Relaxed structures from a DFT study of these cases:
- the reaction La(OCH3)* + CH3OH(g) → La(OCH3)2* + H* (on O) at a top La atom (originally bonded to 6 O) on bare hexagonal La2O3(0001)
- a top La atom (originally bonded to 6 O) carrying 1 OCH3 (the surface has 1 H on its O atoms) on bare hexagonal La2O3(0001)
- a top La atom (originally bonded to 6 O) carrying 2 OCH3 (the surface has 2 H on its O atoms) on bare hexagonal La2O3(0001)

They can include metastable forms and reference structures, such as a clean host or a free molecule. Learned potentials proposed many of the starting structures, and made any amorphous part.

A slab (C2H8La36O56), relaxed in r2SCAN+rVV10 with the first 45 atoms held:
102
Lattice="11.7859 0 0 -5.893 10.2069 0 0 0 30" pbc="T T F"
O 1.963 1.134 6
O 5.891 1.134 6
O 9.82 1.134 6
O -0.001 4.536 6
O 3.927 4.536 6
O 7.856 4.536 6
O -1.966 7.938 6
O 1.963 7.938 6
O 5.891 7.938 6
La -0.001 2.267 6.603
La 3.928 2.267 6.603
La 7.856 2.267 6.603
La -1.965 5.67 6.603
La 1.963 5.67 6.603
La 5.892 5.67 6.603
La -3.93 9.072 6.603
La -0.001 9.072 6.603
La 3.928 9.072 6.603
O 3.926 0 8.106
O 7.855 0 8.106
O 11.784 0 8.106
O 1.962 3.402 8.106
O 5.891 3.402 8.106
O 9.819 3.402 8.106
O -0.002 6.805 8.106
O 3.926 6.805 8.106
O 7.855 6.805 8.106
La 1.96 1.131 9.585
La 5.888 1.131 9.585
La 9.817 1.131 9.585
La -0.005 4.533 9.585
La 3.924 4.533 9.585
La 7.853 4.533 9.585
La -1.969 7.936 9.585
La 1.96 7.936 9.585
La 5.888 7.936 9.585
O -0.004 2.265 10.241
O 3.924 2.265 10.241
O 7.853 2.265 10.241
O -1.968 5.668 10.241
O 1.96 5.668 10.241
O 5.889 5.668 10.241
O -3.933 9.07 10.241
O -0.004 9.07 10.241
O 3.924 9.07 10.241
O 1.943 1.072 11.964
O 5.916 1.137 12.045
O 9.822 1.117 12.023
O -1.991 7.959 11.986
O 5.896 7.975 11.971
O 7.86 4.51 12.098
O 0 4.551 12.111
O 3.897 4.563 12.086
O 1.968 7.926 12.085
La 7.883 2.226 12.649
La 0.031 2.247 12.686
La 3.885 2.241 12.699
La -1.976 5.73 12.715
La 1.952 5.679 12.735
La 5.894 5.728 12.669
La -3.934 9.049 12.69
La -0.023 9.061 12.702
La 3.941 9.058 12.714
O 7.771 6.85 14.104
O 7.876 0.037 14.237
O 3.961 0.11 14.242
O 2.005 2.908 14.177
O 9.869 3.298 14.236
O 4.268 6.944 14.214
O -0.27 7.027 14.166
O 11.74 0.023 14.285
O 5.719 3.393 14.308
O 1.949 5.55 15.181
La 5.964 1.098 15.615
La 7.829 4.474 15.561
La 1.863 1.09 15.699
La 9.827 1.235 15.683
La -0.096 4.54 15.748
La 4.04 4.697 15.682
La -1.886 7.901 15.826
La 5.939 7.853 15.768
La 1.825 7.798 15.857
O -2.112 5.606 16.187
O 7.848 2.261 16.308
O 6.035 5.624 16.345
O -3.91 9.026 16.314
O -0.025 2.292 16.436
O 0.01 9.189 16.381
O 3.922 2.325 16.749
O 3.938 9.237 16.665
O 0.385 6.441 17.273
O 3.548 6.735 17.309
H 3.874 8.627 17.418
H 3.956 2.323 17.712
H 2.586 5.084 18.141
C 3.406 5.81 18.338
H 4.343 5.242 18.507
H -1.278 6.362 18.51
C -0.262 6.79 18.464
H -0.343 7.884 18.572
H 3.15 6.275 19.299
H 0.281 6.42 19.345

A slab (C2H8La36O56), relaxed in r2SCAN+rVV10 with the first 45 atoms held:
102
Lattice="11.7859 0 0 -5.893 10.2069 0 0 0 30" pbc="T T F"
O 1.963 1.134 6
O 5.891 1.134 6
O 9.82 1.134 6
O -0.001 4.536 6
O 3.927 4.536 6
O 7.856 4.536 6
O -1.966 7.938 6
O 1.963 7.938 6
O 5.891 7.938 6
La -0.001 2.267 6.603
La 3.928 2.267 6.603
La 7.856 2.267 6.603
La -1.965 5.67 6.603
La 1.963 5.67 6.603
La 5.892 5.67 6.603
La -3.93 9.072 6.603
La -0.001 9.072 6.603
La 3.928 9.072 6.603
O 3.926 0 8.106
O 7.855 0 8.106
O 11.784 0 8.106
O 1.962 3.402 8.106
O 5.891 3.402 8.106
O 9.819 3.402 8.106
O -0.002 6.805 8.106
O 3.926 6.805 8.106
O 7.855 6.805 8.106
La 1.96 1.131 9.585
La 5.888 1.131 9.585
La 9.817 1.131 9.585
La -0.005 4.533 9.585
La 3.924 4.533 9.585
La 7.853 4.533 9.585
La -1.969 7.936 9.585
La 1.96 7.936 9.585
La 5.888 7.936 9.585
O -0.004 2.265 10.241
O 3.924 2.265 10.241
O 7.853 2.265 10.241
O -1.968 5.668 10.241
O 1.96 5.668 10.241
O 5.889 5.668 10.241
O -3.933 9.07 10.241
O -0.004 9.07 10.241
O 3.924 9.07 10.241
O 2.019 1.146 11.964
O 5.851 1.118 11.97
O 3.917 4.503 11.987
O -0.023 4.557 12.045
O -1.959 7.947 12.022
O 9.806 1.092 12.089
O 7.869 4.551 12.099
O 1.964 7.949 12.084
O 5.87 7.93 12.111
La -1.951 5.714 12.648
La 0.036 2.245 12.699
La 7.797 2.238 12.668
La 3.943 2.273 12.69
La 5.837 5.631 12.715
La 1.979 5.657 12.701
La -3.935 9.11 12.687
La -0.003 9.09 12.714
La 3.919 9.057 12.737
O 5.891 3.298 14.105
O 7.555 0.22 14.216
O 0.396 0.284 14.178
O 1.851 3.377 14.241
O 3.859 6.463 14.163
O -0.046 6.808 14.242
O -3.869 6.896 14.233
O -1.874 3.258 14.309
O -1.976 10.156 14.281
O 4.03 9.12 15.185
La 7.915 4.544 15.556
La -0.017 4.619 15.613
La 2.045 1.067 15.7
La 9.623 1.151 15.685
La -2.065 7.893 15.682
La 5.941 1.218 15.77
La 3.906 4.617 15.821
La 5.923 7.851 15.753
La 2.14 7.889 15.852
O 6.009 5.571 16.18
O 3.951 2.305 16.314
O 7.823 2.416 16.344
O -1.964 5.667 16.307
O 1.848 5.622 16.379
O -3.948 9.038 16.434
O -0.162 8.999 16.666
O -0.05 2.24 16.752
O 4.039 7.318 17.276
O 2.199 9.916 17.303
H 0.399 9.248 17.419
H -0.059 2.283 17.715
H 4.117 9.922 18.119
C 8.966 0.038 18.333
H 8.973 1.128 18.53
H 4.895 5.874 18.495
C 4.041 6.574 18.46
H 3.113 5.99 18.571
H 4.125 7.218 19.347
H 2.818 9.758 19.284

A slab (C2H8La36O56), relaxed in r2SCAN+rVV10 with the first 45 atoms held:
102
Lattice="11.7859 0 0 -5.893 10.2069 0 0 0 30" pbc="T T F"
O 1.963 1.134 6
O 5.891 1.134 6
O 9.82 1.134 6
O -0.001 4.536 6
O 3.927 4.536 6
O 7.856 4.536 6
O -1.966 7.938 6
O 1.963 7.938 6
O 5.891 7.938 6
La -0.001 2.267 6.603
La 3.928 2.267 6.603
La 7.856 2.267 6.603
La -1.965 5.67 6.603
La 1.963 5.67 6.603
La 5.892 5.67 6.603
La -3.93 9.072 6.603
La -0.001 9.072 6.603
La 3.928 9.072 6.603
O 3.926 0 8.106
O 7.855 0 8.106
O 11.784 0 8.106
O 1.962 3.402 8.106
O 5.891 3.402 8.106
O 9.819 3.402 8.106
O -0.002 6.805 8.106
O 3.926 6.805 8.106
O 7.855 6.805 8.106
La 1.96 1.131 9.585
La 5.888 1.131 9.585
La 9.817 1.131 9.585
La -0.005 4.533 9.585
La 3.924 4.533 9.585
La 7.853 4.533 9.585
La -1.969 7.936 9.585
La 1.96 7.936 9.585
La 5.888 7.936 9.585
O -0.004 2.265 10.241
O 3.924 2.265 10.241
O 7.853 2.265 10.241
O -1.968 5.668 10.241
O 1.96 5.668 10.241
O 5.889 5.668 10.241
O -3.933 9.07 10.241
O -0.004 9.07 10.241
O 3.924 9.07 10.241
O 1.975 1.161 11.94
O 5.869 1.116 11.994
O 0.001 4.495 11.979
O 3.936 4.518 11.976
O 9.813 1.13 12.067
O 7.837 4.547 12.11
O -1.929 7.939 12.113
O 5.847 7.935 12.097
O 1.959 7.965 12.132
La 0.024 2.239 12.663
La 7.817 2.244 12.673
La 3.92 2.252 12.693
La 1.954 5.644 12.708
La -1.907 5.655 12.67
La 5.841 5.662 12.673
La -3.938 9.124 12.695
La 0.01 9.11 12.768
La 3.919 9.102 12.75
O 0.339 0.219 14.114
O 7.659 0.273 14.129
O 3.737 0.135 14.208
O -1.883 3.386 14.231
O 0.051 6.431 14.18
O 2.068 3.413 14.335
O 5.693 3.354 14.279
O 3.832 6.399 14.283
O -3.945 6.862 14.261
O 4.023 9.111 15.192
La 7.881 4.576 15.59
La 1.884 1.061 15.698
La 9.766 1.206 15.681
La -0.103 4.472 15.682
La 4.028 4.54 15.693
La -2.089 7.887 15.657
La 6.121 1.015 15.825
La 5.891 7.838 15.806
O -0.063 8.916 15.844
La 2.116 7.983 15.872
O 7.881 2.429 16.275
O 5.973 5.572 16.336
O -0.053 2.224 16.387
O -1.989 5.665 16.35
O -3.977 9.037 16.446
O 3.996 2.185 16.828
O 1.862 5.55 16.789
O 2.087 10.017 17.211
O 4.001 7.494 17.399
H 2.01 5.598 17.739
H 3.954 2.199 17.791
H 3.903 10.007 18.227
C 8.756 0.177 18.311
H 8.787 1.274 18.437
H 4.408 5.793 18.529
C 4.035 6.832 18.619
H 3.042 6.789 19.106
H 4.699 7.325 19.345
H 2.479 9.966 19.251

A slab (C2H8La36O56), relaxed in r2SCAN+rVV10 with the first 45 atoms held:
102
Lattice="11.7859 0 0 -5.893 10.2069 0 0 0 30" pbc="T T F"
O 1.963 1.134 6
O 5.891 1.134 6
O 9.82 1.134 6
O -0.001 4.536 6
O 3.927 4.536 6
O 7.856 4.536 6
O -1.966 7.938 6
O 1.963 7.938 6
O 5.891 7.938 6
La -0.001 2.267 6.603
La 3.928 2.267 6.603
La 7.856 2.267 6.603
La -1.965 5.67 6.603
La 1.963 5.67 6.603
La 5.892 5.67 6.603
La -3.93 9.072 6.603
La -0.001 9.072 6.603
La 3.928 9.072 6.603
O 3.926 0 8.106
O 7.855 0 8.106
O 11.784 0 8.106
O 1.962 3.402 8.106
O 5.891 3.402 8.106
O 9.819 3.402 8.106
O -0.002 6.805 8.106
O 3.926 6.805 8.106
O 7.855 6.805 8.106
La 1.96 1.131 9.585
La 5.888 1.131 9.585
La 9.817 1.131 9.585
La -0.005 4.533 9.585
La 3.924 4.533 9.585
La 7.853 4.533 9.585
La -1.969 7.936 9.585
La 1.96 7.936 9.585
La 5.888 7.936 9.585
O -0.004 2.265 10.241
O 3.924 2.265 10.241
O 7.853 2.265 10.241
O -1.968 5.668 10.241
O 1.96 5.668 10.241
O 5.889 5.668 10.241
O -3.933 9.07 10.241
O -0.004 9.07 10.241
O 3.924 9.07 10.241
O 1.995 1.142 11.956
O 5.873 1.131 11.958
O 3.922 4.524 11.989
O -1.979 7.945 12.009
O 9.805 1.098 12.091
O 0.004 4.544 12.067
O 7.842 4.535 12.126
O 1.984 7.944 12.084
O 5.869 7.928 12.087
La 0.031 2.239 12.689
La 7.807 2.226 12.67
La 3.934 2.262 12.699
La -1.939 5.709 12.673
La 1.978 5.671 12.707
La 5.84 5.659 12.687
La -3.937 9.108 12.676
La -0.014 9.078 12.705
La 3.931 9.06 12.748
O 0.364 0.208 14.124
O 7.493 0.166 14.22
O 5.77 3.201 14.249
O -1.917 3.32 14.234
O 3.9 6.499 14.152
O -3.882 6.899 14.217
O -0.107 6.913 14.173
O 3.956 0.039 14.308
O 2.042 3.299 14.266
O 4.011 9.146 15.204
La 7.91 4.547 15.54
La 1.878 1.084 15.705
La 9.756 1.213 15.725
La -0.048 4.486 15.693
La -2.072 7.897 15.666
La 5.905 7.86 15.733
La 6.04 1.166 15.754
La 3.9 4.707 15.769
La 2.099 7.941 15.829
O 6.002 5.581 16.166
O 7.863 2.419 16.322
O 1.833 5.638 16.255
O -1.976 5.66 16.289
O -0.039 2.24 16.41
O -3.987 9.044 16.408
O -0.192 8.981 16.7
O 3.934 2.317 16.809
O 3.996 7.26 17.232
O 2.13 9.93 17.315
H 0.36 9.221 17.462
H 3.91 2.296 17.772
H 4.032 9.88 18.166
C 8.899 0.064 18.342
H 4.767 5.753 18.433
C 3.975 6.528 18.422
H 8.965 1.161 18.476
H 3.004 6.031 18.576
H 4.158 7.163 19.3
H 2.703 9.86 19.315
